Relaxed structures: Cmcm TiSi2(021) on Fm-3m MgO(100)

3 cells of TiSi2(021) on 9 of MgO(100), with [3-12] along [011]; the film is strained by +2.3% and −4.5% in the plane and +0.3% along its normal. The learned potential PET-MAD placed the film on the substrate, for up to three pairs of terminations. DFT then relaxed up to 6 Å on each side of the interface, with the rest of the substrate held and the rest of the film rigid, and the same atoms of each slab alone.

The interface (81 Mg, 81 O, 48 Si and 24 Ti atoms), relaxed in r2SCAN+rVV10:
234
Lattice="-8.8772 0 0 -2.9591 -8.8772 0 0 0 44.8" pbc="T T F"
O -10.359 -7.398 6.978
O -7.4 -7.398 6.978
O -4.441 -7.398 6.978
Mg -8.88 -5.918 6.994
Mg -5.921 -5.918 6.994
Mg -2.962 -5.918 6.994
O -7.4 -4.439 6.978
O -4.441 -4.439 6.978
O -1.482 -4.439 6.978
Mg -8.88 -2.959 6.994
Mg -5.921 -2.959 6.994
Mg -2.962 -2.959 6.994
O -7.4 -1.48 6.978
O -4.441 -1.48 6.978
O -1.482 -1.48 6.978
Mg -5.921 0 6.994
Mg -2.962 0 6.994
Mg -0.003 0 6.994
Mg -10.359 -7.398 9.082
Mg -7.4 -7.398 9.082
Mg -4.441 -7.398 9.082
O -8.88 -5.919 9.101
O -5.921 -5.919 9.101
O -2.962 -5.919 9.101
Mg -7.4 -4.439 9.082
Mg -4.441 -4.439 9.082
Mg -1.482 -4.439 9.082
O -8.88 -2.96 9.101
O -5.921 -2.96 9.101
O -2.962 -2.96 9.101
Mg -7.4 -1.48 9.082
Mg -4.441 -1.48 9.082
Mg -1.482 -1.48 9.082
O -5.921 -0.001 9.101
O -2.962 -0.001 9.101
O -0.003 -0.001 9.101
O -10.358 -7.398 11.194
O -7.4 -7.398 11.194
O -4.44 -7.398 11.194
Mg -8.879 -5.918 11.177
Mg -5.92 -5.918 11.177
Mg -2.961 -5.918 11.177
O -7.4 -4.439 11.194
O -4.44 -4.439 11.194
O -1.481 -4.439 11.194
Mg -8.879 -2.959 11.177
Mg -5.92 -2.959 11.177
Mg -2.961 -2.959 11.177
O -7.4 -1.48 11.194
O -4.44 -1.48 11.194
O -1.481 -1.48 11.194
Mg -5.92 0 11.177
Mg -2.961 0 11.177
Mg -0.002 0 11.177
Mg -10.357 -7.398 13.277
Mg -7.398 -7.398 13.277
Mg -4.439 -7.398 13.277
O -8.877 -5.918 13.277
O -5.918 -5.918 13.277
O -2.959 -5.918 13.277
Mg -7.398 -4.439 13.277
Mg -4.439 -4.439 13.277
Mg -1.48 -4.439 13.277
O -8.877 -2.959 13.277
O -5.918 -2.959 13.277
O -2.959 -2.959 13.277
Mg -7.398 -1.48 13.277
Mg -4.439 -1.48 13.277
Mg -1.48 -1.48 13.277
O -5.918 0 13.277
O -2.959 0 13.277
O 0 0 13.277
O -10.357 -7.398 15.369
O -7.398 -7.398 15.369
O -4.439 -7.398 15.369
Mg -8.877 -5.918 15.369
Mg -5.918 -5.918 15.369
Mg -2.959 -5.918 15.369
O -7.398 -4.439 15.369
O -4.439 -4.439 15.369
O -1.48 -4.439 15.369
Mg -8.877 -2.959 15.369
Mg -5.918 -2.959 15.369
Mg -2.959 -2.959 15.369
O -7.398 -1.48 15.369
O -4.439 -1.48 15.369
O -1.48 -1.48 15.369
Mg -5.918 0 15.369
Mg -2.959 0 15.369
Mg 0 0 15.369
Mg -10.357 -7.398 17.462
Mg -7.398 -7.398 17.462
Mg -4.439 -7.398 17.462
O -8.877 -5.918 17.462
O -5.918 -5.918 17.462
O -2.959 -5.918 17.462
Mg -7.398 -4.439 17.462
Mg -4.439 -4.439 17.462
Mg -1.48 -4.439 17.462
O -8.877 -2.959 17.462
O -5.918 -2.959 17.462
O -2.959 -2.959 17.462
Mg -7.398 -1.48 17.462
Mg -4.439 -1.48 17.462
Mg -1.48 -1.48 17.462
O -5.918 0 17.462
O -2.959 0 17.462
O 0 0 17.462
O -10.358 -7.393 19.544
O -4.432 -4.444 19.549
Mg -5.92 -8.872 19.57
O -7.399 -7.392 19.565
O -4.434 -7.39 19.563
Mg -8.871 -5.912 19.562
Mg -5.919 -5.924 19.564
Mg -2.957 -5.919 19.55
O -7.392 -4.443 19.565
O -1.482 -4.445 19.562
Mg -8.875 -2.962 19.569
Mg -5.92 -2.956 19.563
Mg -2.954 -2.957 19.562
O -7.395 -1.477 19.562
O -4.441 -1.481 19.563
O -1.481 -1.479 19.562
Mg -5.912 -0.004 19.561
Mg -0.007 -0.001 19.56
O -5.925 -8.873 21.644
Mg -10.353 -7.403 21.577
Mg -4.43 -4.443 21.59
O -8.873 -2.959 21.64
O -8.905 -8.857 21.674
O -11.82 -8.837 21.668
Mg -7.399 -7.396 21.681
Mg -4.447 -7.396 21.689
O -8.899 -5.944 21.681
O -5.885 -5.891 21.687
O -2.947 -5.923 21.709
Mg -10.34 -4.434 21.684
Mg -7.387 -4.435 21.678
O -5.885 -2.979 21.67
O -2.98 -2.995 21.672
Mg -7.41 -1.473 21.67
Mg -4.434 -1.481 21.674
Mg -1.483 -1.479 21.656
O -7.435 -7.402 23.718
O -4.426 -7.366 23.743
O -10.337 -4.464 23.725
O -7.338 -4.414 23.715
O -4.445 -1.514 23.721
O -1.5 -1.469 23.675
O -7.427 -1.448 23.701
Mg -5.925 -8.871 23.809
Mg -2.918 -5.939 23.808
Mg -8.806 -5.847 23.842
Mg -8.873 -2.95 23.819
Mg -5.976 -2.915 23.784
Mg -2.886 -2.902 23.811
Mg -0.09 -0.071 23.814
Mg -5.876 -0.039 23.812
Mg -5.974 -5.985 23.883
O -10.379 -7.436 24.228
O -4.317 -4.438 24.207
Si -10.71 -7.643 26.017
Si -4.167 -4.664 26.008
Si -5.867 -1.769 26.347
Si -6.314 -8.703 26.606
Si -8.325 -5.755 26.635
Si -1.351 -2.703 26.564
Ti -4.239 -7.159 27.137
Ti -8.2 -1.208 27.212
Ti -6.288 -4.222 27.284
Ti -1.877 -5.337 27.485
Ti -8.709 -8.343 27.618
Ti -3.753 -2.413 27.607
Si -6.68 -6.775 28.049
Si -8.7 -3.812 28.065
Si -1.729 -0.831 28.064
Si -11.123 -7.858 28.495
Si -4.223 -4.936 28.507
Si -6.215 -1.99 28.612
Si -9.367 -6.54 29.323
Si -2.449 -3.632 29.34
Si -4.409 -0.654 29.361
Si -4.982 -7.726 29.7
Si -6.979 -4.794 29.724
Si -8.934 -1.812 29.717
Ti -2.98 -6.223 30.386
Ti -4.95 -3.289 30.393
Ti -6.933 -0.293 30.393
Ti -7.359 -7.309 30.674
Ti -9.333 -4.337 30.682
Ti -2.418 -1.386 30.674
Si -3.375 -8.735 31.294
Si -5.352 -5.785 31.292
Si -7.322 -2.827 31.3
Si -9.819 -6.944 31.688
Si -2.915 -3.985 31.688
Si -4.887 -1.026 31.688
Si -6.109 -8.565 32.53
Si -8.082 -5.606 32.53
Si -1.177 -2.647 32.53
Si -3.686 -6.775 32.889
Si -5.658 -3.816 32.889
Si -7.631 -0.857 32.889
Ti -8.587 -8.233 33.508
Ti -10.56 -5.274 33.508
Ti -3.655 -2.315 33.508
Ti -6.054 -6.316 33.792
Ti -8.026 -3.357 33.792
Ti -1.122 -0.398 33.792
Si -10.95 -7.781 34.459
Si -4.046 -4.822 34.459
Si -6.019 -1.863 34.459
Si -8.591 -6.02 34.86
Si -1.687 -3.061 34.86
Si -3.659 -0.101 34.86
Si -4.851 -7.629 35.647
Si -6.824 -4.67 35.647
Si -8.797 -1.711 35.647
Si -9.268 -8.772 36.078
Si -2.364 -5.813 36.078
Si -4.336 -2.854 36.078
Ti -7.258 -7.219 36.653
Ti -9.231 -4.26 36.653
Ti -2.326 -1.301 36.653
Ti -2.805 -8.334 36.935
Ti -4.778 -5.375 36.935
Ti -6.751 -2.416 36.935
Si -9.656 -6.877 37.591
Si -2.751 -3.918 37.591
Si -4.724 -0.959 37.591
Si -5.069 -7.782 37.968
Si -7.042 -4.823 37.968
Si -9.015 -1.864 37.968

The strained slab of Cmcm TiSi2(021) alone (48 Si and 24 Ti atoms), relaxed in r2SCAN+rVV10:
72
Lattice="-8.8772 0 0 -2.9591 -8.8772 0 0 0 25.6" pbc="T T F"
Si -10.857 -7.716 6.933
Si -3.952 -4.757 6.933
Si -5.925 -1.798 6.933
Si -6.298 -8.65 7.217
Si -8.271 -5.691 7.217
Si -1.366 -2.732 7.217
Ti -4.276 -7.184 7.931
Ti -6.248 -4.225 7.931
Ti -8.221 -1.266 7.931
Ti -8.704 -8.331 8.255
Ti -1.799 -5.371 8.255
Ti -3.772 -2.412 8.255
Si -6.695 -6.764 8.748
Si -8.667 -3.805 8.748
Si -1.763 -0.846 8.748
Si -11.106 -7.894 9.245
Si -4.201 -4.935 9.245
Si -6.174 -1.976 9.245
Si -9.325 -6.559 10.03
Si -2.421 -3.6 10.03
Si -4.394 -0.641 10.03
Si -4.996 -7.752 10.406
Si -6.969 -4.793 10.406
Si -8.941 -1.834 10.406
Ti -2.978 -6.241 11.078
Ti -4.95 -3.282 11.078
Ti -6.923 -0.323 11.078
Ti -7.355 -7.314 11.382
Ti -9.328 -4.355 11.382
Ti -2.423 -1.396 11.382
Si -3.375 -8.753 11.989
Si -5.347 -5.794 11.989
Si -7.32 -2.835 11.989
Si -9.817 -6.955 12.38
Si -2.912 -3.996 12.38
Si -4.885 -1.037 12.38
Si -6.107 -8.576 13.223
Si -8.079 -5.617 13.223
Si -1.175 -2.658 13.223
Si -3.683 -6.787 13.582
Si -5.656 -3.828 13.582
Si -7.629 -0.869 13.582
Ti -8.585 -8.245 14.2
Ti -10.558 -5.286 14.2
Ti -3.653 -2.327 14.2
Ti -6.051 -6.328 14.485
Ti -8.024 -3.369 14.485
Ti -1.12 -0.41 14.485
Si -10.948 -7.793 15.152
Si -4.044 -4.834 15.152
Si -6.016 -1.875 15.152
Si -8.589 -6.031 15.553
Si -1.684 -3.072 15.553
Si -3.657 -0.113 15.553
Si -4.849 -7.641 16.34
Si -6.822 -4.682 16.34
Si -8.794 -1.723 16.34
Si -9.266 -8.783 16.771
Si -2.361 -5.824 16.771
Si -4.334 -2.865 16.771
Ti -7.256 -7.23 17.346
Ti -9.229 -4.271 17.346
Ti -2.324 -1.312 17.346
Ti -2.803 -8.345 17.628
Ti -4.776 -5.386 17.628
Ti -6.748 -2.427 17.628
Si -9.654 -6.889 18.283
Si -2.749 -3.93 18.283
Si -4.722 -0.971 18.283
Si -5.067 -7.794 18.661
Si -7.04 -4.835 18.661
Si -9.012 -1.876 18.661
